Relaxed crystal structures

Ir2TiAl (I4/mmm), relaxed in r2SCAN:
{"group": "I4/mmm", "cell": {"a": 4.415, "c": 5.873}, "sites": [["Ir", "4d", 0, 0.5, 0.25], ["Ti", "2a", 0, 0, 0], ["Al", "2b", 0, 0, 0.5]]}

Ta3Ir4Al (P4/mmm), relaxed in r2SCAN:
{"group": "P4/mmm", "cell": {"a": 2.884, "c": 14.641}, "sites": [["Al", "1a", 0, 0, 0], ["Ir", "2h", 0.5, 0.5, 0.1085], ["Ta", "2g", 0, 0, 0.2382], ["Ir", "2h", 0.5, 0.5, 0.3704], ["Ta", "1b", 0, 0, 0.5]]}

Y2Ir3Al (R-3m), relaxed in r2SCAN:
{"group": "R-3m", "cell": {"a": 5.572, "c": 11.931}, "sites": [["Y", "6c", 0, 0, 0.3726], ["Al", "3a", 0, 0, 0], ["Ir", "9d", 0.5, 0, 0.5]]}

Th2Ir3Al (R-3m), relaxed in r2SCAN:
{"group": "R-3m", "cell": {"a": 5.69, "c": 12.179}, "sites": [["Th", "6c", 0, 0, 0.373], ["Al", "3a", 0, 0, 0], ["Ir", "9d", 0.5, 0, 0.5]]}

La2Ir3Al (R-3m), relaxed in r2SCAN:
{"group": "R-3m", "cell": {"a": 5.746, "c": 12.072}, "sites": [["La", "6c", 0, 0, 0.3704], ["Al", "3a", 0, 0, 0], ["Ir", "9d", 0.5, 0, 0.5]]}

Sc3HfIr8Al4 (Pm-3m), relaxed in r2SCAN:
{"group": "Pm-3m", "cell": {"a": 6.227}, "sites": [["Hf", "1a", 0, 0, 0], ["Sc", "3c", 0, 0.5, 0.5], ["Al", "1b", 0.5, 0.5, 0.5], ["Al", "3d", 0.5, 0, 0], ["Ir", "8g", 0.2503, 0.2503, 0.2503]]}

Hf3Ir4Al (P4/mmm), relaxed in PBEsol:
{"group": "P4/mmm", "cell": {"a": 4.251, "c": 7.137}, "sites": [["Al", "1a", 0, 0, 0], ["Hf", "1c", 0.5, 0.5, 0], ["Hf", "1b", 0, 0, 0.5], ["Hf", "1d", 0.5, 0.5, 0.5], ["Ir", "4i", 0, 0.5, 0.2378]]}

Sc2HfIr4Al (R-3m), relaxed in PBEsol:
{"group": "R-3m", "cell": {"a": 4.47, "c": 21.933}, "sites": [["Al", "3a", 0, 0, 0], ["Hf", "3b", 0, 0, 0.5], ["Sc", "6c", 0, 0, 0.2538], ["Ir", "6c", 0, 0, 0.1238], ["Ir", "6c", 0, 0, 0.3749]]}

Hf2Ir5AlB2 (P4/mbm), relaxed in PBEsol:
{"group": "P4/mbm", "cell": {"a": 9.134, "c": 3.216}, "sites": [["Al", "2a", 0, 0, 0], ["Hf", "4g", 0.3236, 0.8236, 0], ["B", "4g", 0.1227, 0.6227, 0], ["Ir", "2c", 0, 0.5, 0.5], ["Ir", "8j", 0.2155, 0.0703, 0.5]]}

Sc7HfIr16Al8 (Fm-3m), relaxed in r2SCAN:
{"group": "Fm-3m", "cell": {"a": 12.427}, "sites": [["Hf", "4a", 0, 0, 0], ["Sc", "4b", 0.5, 0.5, 0.5], ["Sc", "24d", 0, 0.25, 0.25], ["Al", "24e", 0.2517, 0, 0], ["Al", "8c", 0.25, 0.25, 0.25], ["Ir", "32f", 0.125, 0.125, 0.125], ["Ir", "32f", 0.3748, 0.3748, 0.3748]]}

ScHfIr4BeAl (P4/mmm), relaxed in PBEsol:
{"group": "P4/mmm", "cell": {"a": 4.341, "c": 6.16}, "sites": [["Be", "1a", 0, 0, 0], ["Hf", "1c", 0.5, 0.5, 0], ["Sc", "1b", 0, 0, 0.5], ["Al", "1d", 0.5, 0.5, 0.5], ["Ir", "4i", 0, 0.5, 0.2478]]}

Hf2Ir5Be2Al (P4/mbm), relaxed in r2SCAN:
{"group": "P4/mbm", "cell": {"a": 9.377, "c": 3.14}, "sites": [["Al", "2a", 0, 0, 0], ["Hf", "4g", 0.3243, 0.8243, 0], ["Be", "4g", 0.1228, 0.6228, 0], ["Ir", "2c", 0, 0.5, 0.5], ["Ir", "8j", 0.2099, 0.0695, 0.5]]}

Sc5HfIr12Al6 (P-3m1), relaxed in r2SCAN:
{"group": "P-3m1", "cell": {"a": 4.397, "c": 21.54}, "sites": [["Hf", "1a", 0, 0, 0], ["Sc", "1b", 0, 0, 0.5], ["Sc", "2d", "1/3", "2/3", 0.1684], ["Sc", "2d", "1/3", "2/3", 0.6658], ["Al", "2c", 0, 0, 0.2517], ["Al", "2d", "1/3", "2/3", 0.4172], ["Al", "2d", "1/3", "2/3", 0.9137], ["Ir", "2c", 0, 0, 0.1251], ["Ir", "2c", 0, 0, 0.3753], ["Ir", "2d", "1/3", "2/3", 0.0417], ["Ir", "2d", "1/3", "2/3", 0.2923], ["Ir", "2d", "1/3", "2/3", 0.5415], ["Ir", "2d", "1/3", "2/3", 0.791]]}
